Relaxed crystal structures

K3Cu3Bi2 (R-3m), relaxed in r2SCAN+rVV10:
{"group": "R-3m", "cell": {"a": 5.979, "c": 21.932}, "sites": [["K", "3b", 0, 0, 0.5], ["K", "6c", 0, 0, 0.0821], ["Cu", "9e", 0.5, 0, 0], ["Bi", "6c", 0, 0, 0.2449]]}

K5AgBi2 (R-3m), relaxed in r2SCAN+rVV10:
{"group": "R-3m", "cell": {"a": 6.004, "c": 29.312}, "sites": [["K", "3b", 0, 0, 0.5], ["K", "6c", 0, 0, 0.3686], ["K", "6c", 0, 0, 0.2174], ["Ag", "3a", 0, 0, 0], ["Bi", "6c", 0, 0, 0.0933]]}

K3CuAu2Bi2 (C2/m), relaxed in r2SCAN+rVV10:
{"group": "C2/m", "cell": {"a": 10.237, "b": 6.215, "c": 8.124, "beta": 115.19}, "sites": [["K", "2d", 0, 0.5, 0.5], ["K", "4i", 0.076, 0, 0.2364], ["Cu", "2b", 0, 0.5, 0], ["Au", "4e", 0.25, 0.25, 0], ["Bi", "4i", 0.2502, 0, 0.7174]]}

KAu2Bi (P4/nmm), relaxed in r2SCAN+rVV10:
{"group": "P4/nmm", "origin": 1, "cell": {"a": 6.475, "c": 5.357}, "sites": [["K", "2b", 0, 0, 0.5], ["Au", "4d", 0.25, 0.25, 0], ["Bi", "2c", 0, 0.5, 0.2889]]}

CsAu2Bi (P4/nmm), relaxed in r2SCAN+rVV10:
{"group": "P4/nmm", "origin": 1, "cell": {"a": 6.749, "c": 5.993}, "sites": [["Cs", "2b", 0, 0, 0.5], ["Au", "4d", 0.25, 0.25, 0], ["Bi", "2c", 0, 0.5, 0.226]]}
